Relaxed structures: I4/mmm In(101) on Pm-3m NiAl(110)

5 cells of In(101) on 4 of NiAl(110), with [1-3-1] along [001]; the film is strained by −0.4% and −2.7% in the plane and +2.7% along its normal. The learned potential PET-MAD placed the film on the substrate, for up to three pairs of terminations. DFT then relaxed up to 6 Å on each side of the interface, with the rest of the substrate held and the rest of the film rigid, and the same atoms of each slab alone.

The interface (Al24In25Ni24), relaxed in r2SCAN+rVV10:
73
Lattice="-5.7145 0 0 -2.8572 -8.0815 0 0 0 38.4" pbc="T T F"
Al -7.144 -8.078 7.254
Al -4.286 -8.078 7.254
Al -4.286 -4.037 7.254
Al -1.429 -4.037 7.254
Ni -5.715 -6.059 7.392
Ni -2.857 -6.059 7.392
Ni -5.715 -2.018 7.392
Ni -2.857 -2.018 7.392
Al -7.144 -6.061 9.315
Al -4.287 -6.061 9.315
Al -4.287 -2.02 9.315
Al -1.429 -2.02 9.315
Ni -5.715 -4.041 9.369
Ni -2.858 -4.041 9.369
Ni -2.858 0 9.369
Ni -0.001 0 9.369
Ni -5.714 -6.061 11.338
Ni -2.857 -6.061 11.338
Al -4.286 -4.041 11.346
Al -1.429 -4.041 11.346
Ni -5.714 -2.021 11.338
Ni -2.857 -2.021 11.338
Al -4.286 0 11.346
Al -1.429 0 11.346
Al -7.144 -6.062 13.38
Al -4.283 -6.062 13.378
Ni -5.714 -4.043 13.362
Ni -2.856 -4.041 13.368
Al -4.284 -2.021 13.373
Al -1.428 -2.022 13.372
Ni -5.713 -0.003 13.364
Ni -2.857 0 13.36
Al -7.138 -8.079 15.393
Al -4.281 -8.079 15.393
Ni -5.708 -6.061 15.417
Ni -2.858 -6.064 15.429
Al -7.142 -4.049 15.396
Al -4.286 -4.045 15.394
Ni -5.715 -2.025 15.403
Ni -2.85 -2.022 15.408
Ni -2.854 -8.066 17.398
Al -7.132 -6.088 17.431
Ni -2.862 -4.058 17.393
Ni -5.717 -4.038 17.397
Al -4.284 -2.011 17.37
Al -1.423 -2.032 17.413
Ni -2.831 -0.012 17.397
Al -4.287 -6.046 17.466
In -1.517 -4.202 19.654
In -4.326 -3.549 19.728
In -4.233 -0.261 19.705
In -1.347 -0.048 19.699
In -5.435 -5.943 21.236
In -1.474 -2.183 21.9
In -4.037 -0.405 22.691
In -4.498 -3.407 22.82
In -1.979 -5.114 22.997
In -3.967 -7.536 23.206
In -6.774 -7.559 25.764
In -3.917 -5.942 25.764
In -6.774 -4.326 25.764
In -3.917 -2.71 25.764
In -1.06 -1.094 25.764
In -2.969 -7.556 28.464
In -5.826 -5.939 28.464
In -2.968 -4.323 28.464
In -5.826 -2.707 28.464
In -2.969 -1.091 28.464
In -4.864 -7.544 31.207
In -7.721 -5.928 31.207
In -4.864 -4.311 31.207
In -2.006 -2.695 31.207
In -4.864 -1.079 31.207

The strained slab of I4/mmm In(101) alone (In25), relaxed in r2SCAN+rVV10:
25
Lattice="-5.7145 0 0 -2.8572 -8.0815 0 0 0 24" pbc="T T F"
In -8.328 -7.405 6.529
In -5.471 -5.788 6.529
In -2.613 -4.172 6.529
In -5.471 -2.556 6.529
In -2.614 -0.94 6.529
In -4.613 -7.42 9.241
In -7.47 -5.804 9.241
In -4.613 -4.188 9.241
In -1.755 -2.572 9.241
In -4.613 -0.955 9.241
In -6.553 -7.438 11.993
In -3.696 -5.822 11.993
In -6.553 -4.206 11.993
In -3.696 -2.589 11.993
In -0.839 -0.973 11.993
In -2.747 -7.435 14.693
In -5.605 -5.819 14.693
In -2.748 -4.203 14.693
In -5.605 -2.586 14.693
In -2.748 -0.97 14.693
In -4.643 -7.423 17.436
In -7.5 -5.807 17.436
In -4.643 -4.191 17.436
In -1.785 -2.575 17.436
In -4.643 -0.958 17.436
